Relaxed structures: P63/mmc MoS2(0001) on Fm-3m Mg2Sn(111)

9 cells of MoS2(0001) on 4 of Mg2Sn(111), with [2-1-10] along [10-1]; the film is strained by +0.0% and +0.0% in the plane and +0.5% along its normal. The learned potential PET-MAD placed the film on the substrate, for up to three pairs of terminations. DFT then relaxed up to 6 Å on each side of the interface, with the rest of the substrate held and the rest of the film rigid, and the same atoms of each slab alone.

The interface (48 Mg, 36 Mo, 72 S and 24 Sn atoms), relaxed in r2SCAN+rVV10:
180
Lattice="9.5282 0 0 -4.7641 8.2516 0 0 0 60.48" pbc="T T F"
Mg 0.002 -0.001 7.571
Mg 4.766 -0.001 7.571
Mg -2.38 4.125 7.571
Mg 2.384 4.125 7.571
Sn 2.382 1.374 8.221
Sn 7.146 1.374 8.221
Sn 0 5.5 8.221
Sn 4.764 5.5 8.221
Mg 0.003 2.749 9.31
Mg 4.767 2.749 9.31
Mg -2.379 6.875 9.31
Mg 2.385 6.875 9.31
Mg 2.385 1.374 11.194
Mg 7.149 1.374 11.194
Mg 0.003 5.5 11.194
Mg 4.767 5.5 11.194
Sn 0 2.75 12.199
Sn 4.764 2.75 12.199
Sn -2.382 6.876 12.199
Sn 2.382 6.876 12.199
Mg 0 0 13.172
Mg 4.764 0 13.172
Mg -2.382 4.126 13.172
Mg 2.382 4.126 13.172
Mg 0 2.75 15.117
Mg 4.764 2.75 15.117
Mg -2.382 6.876 15.117
Mg 2.382 6.876 15.117
Sn 0 0 16.089
Sn 4.764 0 16.089
Sn -2.382 4.126 16.089
Sn 2.382 4.126 16.089
Mg 2.382 1.375 17.062
Mg 7.146 1.375 17.062
Mg 0 5.501 17.062
Mg 4.764 5.501 17.062
Mg 0 0 19.006
Mg 4.764 0 19.006
Mg -2.382 4.126 19.006
Mg 2.382 4.126 19.006
Sn 2.382 1.375 19.979
Sn 7.146 1.375 19.979
Sn 0 5.501 19.979
Sn 4.764 5.501 19.979
Mg 0 2.75 20.951
Mg 4.764 2.75 20.951
Mg -2.382 6.876 20.951
Mg 2.382 6.876 20.951
Mg 2.382 1.375 22.896
Mg 7.146 1.375 22.896
Mg 0 5.501 22.896
Mg 4.764 5.501 22.896
Sn 0 2.75 23.869
Sn 4.764 2.75 23.869
Sn -2.382 6.876 23.869
Sn 2.382 6.876 23.869
Mg -2.372 4.122 24.907
Mg 2.391 4.121 24.851
Mg -4.755 8.246 24.911
Mg 0.008 8.245 24.907
Mg -0.031 2.74 26.82
Mg 4.781 2.74 26.818
Mg 2.376 6.908 26.82
Mg -2.391 6.881 26.88
Sn 2.383 4.125 27.715
Sn 4.778 0.008 27.856
Sn 9.512 0.009 27.868
Sn 7.146 4.109 27.856
Mg 2.396 1.431 28.696
Mg 0.068 5.461 28.695
Mg 4.723 5.46 28.696
Mg 7.157 1.369 28.915
S 2.41 2.233 31.256
S -0.771 2.276 31.267
S 5.591 2.276 31.266
S -2.353 5.06 31.318
S 0.783 5.052 31.258
S 4.038 5.052 31.256
S -3.913 7.764 31.315
S -0.792 7.764 31.318
S 2.41 7.786 31.267
Mo 0.816 1.349 32.846
Mo 4.005 1.349 32.845
Mo 7.175 1.362 32.841
Mo -0.778 4.113 32.848
Mo 2.411 4.112 32.793
Mo 5.601 4.113 32.845
Mo 0.816 6.874 32.848
Mo 4.006 6.875 32.846
Mo -2.353 6.863 32.91
S -0.767 2.277 34.401
S 2.411 2.295 34.374
S 5.587 2.278 34.399
S -2.355 5.01 34.435
S 0.838 5.021 34.376
S 3.985 5.021 34.374
S -3.957 7.789 34.435
S -0.75 7.79 34.435
S 2.411 7.782 34.401
S 0.824 1.362 37.509
S 4 1.362 37.509
S 7.176 1.362 37.509
S -0.764 4.112 37.509
S 2.412 4.112 37.509
S 5.588 4.112 37.509
S -2.352 6.863 37.509
S 0.824 6.863 37.509
S 4 6.863 37.509
Mo -0.764 2.279 39.066
Mo 2.412 2.279 39.066
Mo 5.588 2.279 39.066
Mo -2.353 5.029 39.066
Mo 0.824 5.029 39.066
Mo 4 5.029 39.066
Mo -3.941 7.78 39.066
Mo -0.764 7.78 39.066
Mo 2.412 7.78 39.066
S 0.824 1.362 40.621
S 4 1.362 40.621
S 7.176 1.362 40.621
S -0.764 4.112 40.621
S 2.412 4.112 40.621
S 5.588 4.112 40.621
S -2.353 6.863 40.621
S 0.824 6.863 40.621
S 4 6.863 40.621
S -0.764 2.278 43.741
S 2.412 2.278 43.741
S 5.588 2.278 43.741
S -2.352 5.029 43.741
S 0.824 5.029 43.741
S 4 5.029 43.741
S -3.94 7.779 43.741
S -0.764 7.779 43.741
S 2.412 7.779 43.741
Mo 0.824 1.361 45.298
Mo 4 1.361 45.298
Mo 7.176 1.361 45.298
Mo -0.764 4.112 45.298
Mo 2.412 4.112 45.298
Mo 5.588 4.112 45.298
Mo -2.352 6.862 45.298
Mo 0.824 6.862 45.298
Mo 4 6.862 45.298
S -0.764 2.278 46.853
S 2.412 2.278 46.853
S 5.588 2.278 46.853
S -2.352 5.029 46.853
S 0.824 5.029 46.853
S 4 5.029 46.853
S -3.94 7.779 46.853
S -0.764 7.779 46.853
S 2.412 7.779 46.853
S 0.821 1.363 49.902
S 3.998 1.363 49.902
S 7.173 1.363 49.902
S -0.767 4.114 49.902
S 2.409 4.114 49.902
S 5.585 4.114 49.902
S -2.355 6.864 49.902
S 0.821 6.864 49.902
S 3.997 6.864 49.902
Mo -0.767 2.278 51.458
Mo 2.409 2.278 51.458
Mo 5.585 2.278 51.458
Mo -2.355 5.029 51.458
Mo 0.821 5.029 51.458
Mo 3.997 5.029 51.458
Mo -3.943 7.779 51.458
Mo -0.767 7.779 51.458
Mo 2.409 7.779 51.458
S 0.822 1.362 53.013
S 3.998 1.362 53.013
S 7.174 1.362 53.013
S -0.766 4.113 53.013
S 2.41 4.113 53.013
S 5.586 4.113 53.013
S -2.354 6.863 53.013
S 0.822 6.863 53.013
S 3.998 6.863 53.013

The strained slab of P63/mmc MoS2(0001) alone (36 Mo and 72 S atoms), relaxed in r2SCAN+rVV10:
108
Lattice="9.5282 0 0 -4.7641 8.2516 0 0 0 35.84" pbc="T T F"
S -0.76 2.275 7.088
S 2.417 2.275 7.089
S 5.592 2.275 7.089
S -2.348 5.026 7.089
S 0.829 5.026 7.089
S 4.004 5.026 7.089
S -3.936 7.776 7.089
S -0.76 7.776 7.089
S 2.416 7.776 7.089
Mo 0.828 1.357 8.644
Mo 4.004 1.357 8.644
Mo 7.18 1.357 8.644
Mo -0.76 4.107 8.644
Mo 2.416 4.108 8.644
Mo 5.592 4.108 8.644
Mo -2.348 6.858 8.644
Mo 0.828 6.858 8.644
Mo 4.004 6.858 8.644
S -0.76 2.276 10.199
S 2.416 2.276 10.199
S 5.592 2.275 10.199
S -2.348 5.026 10.199
S 0.828 5.026 10.199
S 4.005 5.026 10.199
S -3.936 7.777 10.199
S -0.76 7.777 10.199
S 2.417 7.777 10.198
S 0.827 1.356 13.248
S 4.003 1.356 13.248
S 7.179 1.356 13.248
S -0.761 4.107 13.248
S 2.415 4.107 13.248
S 5.591 4.107 13.248
S -2.349 6.857 13.248
S 0.827 6.857 13.248
S 4.003 6.857 13.248
Mo -0.761 2.273 14.804
Mo 2.415 2.273 14.804
Mo 5.591 2.273 14.804
Mo -2.349 5.024 14.804
Mo 0.827 5.024 14.804
Mo 4.003 5.024 14.804
Mo -3.937 7.774 14.804
Mo -0.761 7.774 14.804
Mo 2.415 7.774 14.804
S 0.827 1.356 16.36
S 4.003 1.356 16.36
S 7.179 1.356 16.36
S -0.761 4.107 16.36
S 2.415 4.107 16.36
S 5.591 4.107 16.36
S -2.349 6.857 16.36
S 0.827 6.857 16.36
S 4.003 6.857 16.36
S -0.761 2.272 19.48
S 2.415 2.272 19.48
S 5.591 2.272 19.48
S -2.349 5.023 19.48
S 0.827 5.023 19.48
S 4.003 5.023 19.48
S -3.937 7.774 19.48
S -0.761 7.774 19.48
S 2.415 7.774 19.48
Mo 0.827 1.356 21.036
Mo 4.003 1.356 21.036
Mo 7.179 1.356 21.036
Mo -0.761 4.106 21.036
Mo 2.415 4.106 21.036
Mo 5.591 4.106 21.036
Mo -2.349 6.857 21.036
Mo 0.827 6.857 21.036
Mo 4.003 6.857 21.036
S -0.761 2.272 22.592
S 2.415 2.272 22.592
S 5.591 2.272 22.592
S -2.349 5.023 22.592
S 0.827 5.023 22.592
S 4.003 5.023 22.592
S -3.937 7.774 22.592
S -0.761 7.774 22.592
S 2.415 7.774 22.592
S 0.825 1.357 25.641
S 4.001 1.357 25.641
S 7.177 1.357 25.641
S -0.763 4.108 25.641
S 2.413 4.108 25.641
S 5.589 4.108 25.641
S -2.351 6.859 25.641
S 0.825 6.859 25.641
S 4.001 6.859 25.641
Mo -0.763 2.273 27.196
Mo 2.413 2.273 27.196
Mo 5.589 2.273 27.196
Mo -2.351 5.023 27.196
Mo 0.825 5.023 27.196
Mo 4.001 5.023 27.196
Mo -3.939 7.774 27.196
Mo -0.763 7.774 27.196
Mo 2.413 7.774 27.196
S 0.826 1.357 28.752
S 4.002 1.357 28.752
S 7.178 1.357 28.752
S -0.762 4.107 28.752
S 2.414 4.107 28.752
S 5.59 4.107 28.752
S -2.35 6.858 28.752
S 0.826 6.858 28.752
S 4.002 6.858 28.752
